Relaxed surfaces of BaZrS3 (Pnma)

Miller indices refer to the conventional cell with roughly a = 7.1 Å, b = 10.0 Å, c = 7.1 Å. A slab's termination, or an adsorbate's site, needn't be the most stable one. Unless it was free, the lattice is the bulk crystal's, which may come from another functional.

A (100) slab (8 Ba, 24 S and 8 Zr atoms), relaxed in r2SCAN+rVV10:
40
Lattice="7.0113 0 0 0 9.9926 0 0 0 29.435" pbc="T T F"
S 2.157 5.13 8.037
S 2.157 9.859 8.037
S 6.532 7.494 9.116
S 0.015 2.498 9.304
Ba 3.267 2.498 9.4
Zr 0.271 5.089 9.428
Zr 0.271 9.9 9.428
Ba 3.427 7.494 9.723
S 4.944 0.221 10.82
S 4.944 4.775 10.82
S 1.429 5.293 11.533
S 1.429 9.696 11.533
Ba 6.874 2.498 12.543
Zr 3.657 0.005 12.904
S 3.035 2.498 12.912
Zr 3.657 4.992 12.904
S 3.874 7.494 12.945
Ba 0.037 7.494 13.336
S 5.567 0.323 14.427
S 5.567 4.673 14.427
S 2.061 5.32 15.008
S 2.061 9.669 15.008
Ba 3.543 2.498 16.099
S 0.368 2.498 16.49
Zr 0.152 5.001 16.531
S 6.54 7.494 16.523
Zr 0.152 9.988 16.531
Ba 3.368 7.494 16.892
S 4.934 0.297 17.902
S 4.934 4.699 17.902
S 1.438 5.217 18.615
S 1.438 9.772 18.615
Ba 6.933 2.498 19.712
Zr 3.777 0.092 20.007
Zr 3.777 4.904 20.007
Ba 6.772 7.494 20.034
S 3.52 7.494 20.131
S 3.026 2.498 20.319
S 5.662 0.133 21.398
S 5.662 4.863 21.398

A (001) slab (8 Ba, 24 S and 8 Zr atoms), relaxed in r2SCAN+rVV10:
40
Lattice="7.0979 0 0 0 9.9926 0 0 0 29.2689" pbc="T T F"
S 5.718 0.043 8.006
S 5.718 4.953 8.006
S 3.245 7.494 9.063
Zr 3.84 5.039 9.412
Zr 3.84 9.95 9.412
S 3.354 2.498 9.451
Ba 7.093 2.498 9.452
Ba 6.882 7.494 9.552
S 1.464 5.11 10.792
S 1.464 9.879 10.792
S 5.004 5.256 11.499
S 5.004 9.733 11.499
S 6.914 2.498 12.575
Ba 3.711 2.498 12.796
Ba 3.221 7.494 12.825
Zr 0.148 0.022 12.867
Zr 0.148 4.974 12.867
S 7.096 7.494 13.207
S 2.1 0.257 14.336
S 2.1 4.739 14.336
S 5.649 0.257 14.933
S 5.649 4.739 14.933
S 3.547 7.494 16.061
Zr 3.697 0.022 16.402
Zr 3.697 4.974 16.402
Ba 6.77 7.494 16.444
Ba 0.162 2.498 16.473
S 3.365 2.498 16.694
S 1.455 5.256 17.77
S 1.455 9.733 17.77
S 5.013 5.11 18.477
S 5.013 9.879 18.477
Ba 3.333 7.494 19.717
Ba 3.544 2.498 19.817
S 6.903 2.498 19.818
Zr 0.291 5.039 19.857
Zr 0.291 9.95 19.857
S 6.794 7.494 20.206
S 2.169 0.043 21.263
S 2.169 4.953 21.263

A (010) slab (8 Ba, 24 S and 8 Zr atoms), relaxed in r2SCAN+rVV10 with the first 20 atoms held:
40
Lattice="7.0113 0 0 0 7.0979 0 0 0 33.6171" pbc="T T F"
S 4.982 1.494 12.896
S 5.535 5.043 12.896
Zr 0 0 13.226
Zr 3.506 3.549 13.226
S 1.476 2.055 13.556
S 2.03 5.604 13.556
Ba 3.437 0.332 15.724
S 3.949 3.514 15.724
Ba 0.069 3.881 15.724
S 6.568 7.063 15.724
S 1.476 2.055 17.893
S 2.03 5.604 17.893
Zr 0 0 18.223
Zr 3.506 3.549 18.223
S 4.982 1.494 18.553
S 5.535 5.043 18.553
S 0.444 0.035 20.721
Ba 6.943 3.217 20.721
S 3.062 3.584 20.721
Ba 3.574 6.766 20.721
S 1.503 1.979 7.855
S 2.002 5.528 7.855
Zr 3.405 3.434 8.347
Zr 0.1 6.983 8.347
S 5.103 1.584 8.395
S 5.414 5.133 8.395
Ba 6.899 3.289 10.519
Ba 3.618 6.838 10.519
S 0.461 0.013 10.72
S 3.045 3.562 10.72
S 5.022 1.53 22.922
S 5.495 5.079 22.922
Zr 0.005 0.016 23.305
Zr 3.5 3.565 23.305
S 1.524 2.003 23.468
S 1.982 5.552 23.468
Ba 3.598 0.221 25.39
Ba 6.919 3.77 25.39
S 3.8 3.476 25.788
S 6.717 7.025 25.788

A (101) slab (12 Ba, 36 S and 12 Zr atoms), relaxed in r2SCAN+rVV10 with the first 20 atoms held:
60
Lattice="9.9926 0 0 0 9.9769 0 0 0 28.9461" pbc="T T F"
Ba 7.494 7.518 12.888
Ba 7.494 2.625 12.986
S 5.326 5.23 13.17
S 9.663 5.23 13.17
S 0.33 9.43 13.17
S 4.666 9.43 13.17
Ba 2.498 2.057 13.354
Ba 2.498 7.142 13.452
S 5.326 2.316 15.27
S 9.663 2.316 15.27
S 2.498 4.518 15.324
S 7.494 9.457 15.373
Zr 0 4.805 15.664
Zr 4.996 4.805 15.664
Zr 0 9.793 15.664
Zr 4.996 9.793 15.664
S 2.498 0.153 15.955
S 7.494 5.092 16.004
S 0.33 7.294 16.058
S 4.666 7.294 16.058
S 5.269 0.106 8.101
S 9.72 0.106 8.101
S 0.288 4.644 8.131
S 4.709 4.644 8.131
Ba 7.494 7.667 8.425
Ba 7.494 2.314 8.531
Ba 2.498 7.067 8.602
Ba 2.498 2.389 8.659
S 7.494 4.725 10.426
S 5.19 7.366 10.392
S 9.799 7.366 10.392
S 2.498 9.67 10.368
Zr 0.01 4.854 10.597
Zr 4.987 4.854 10.597
Zr 0.018 9.86 10.573
Zr 4.978 9.86 10.573
S 7.494 0.1 10.94
S 0.208 2.366 11.009
S 4.789 2.366 11.009
S 2.498 5.064 11.004
Ba 7.494 2.53 18.137
S 5.345 0.177 18.181
S 9.644 0.177 18.181
S 0.352 4.378 18.155
S 4.644 4.378 18.155
Ba 7.494 7.446 18.246
Ba 2.498 7.154 18.511
Ba 2.498 2.11 18.648
S 7.494 4.712 20.417
S 5.125 7.272 20.424
S 9.864 7.272 20.424
Zr 0.038 4.72 20.507
Zr 4.958 4.72 20.507
Zr 5.076 9.806 20.548
Zr 9.913 9.806 20.548
S 2.498 9.603 20.573
S 0.152 2.286 21.039
S 4.845 2.286 21.039
S 2.498 4.979 20.971
S 7.494 9.836 21.099
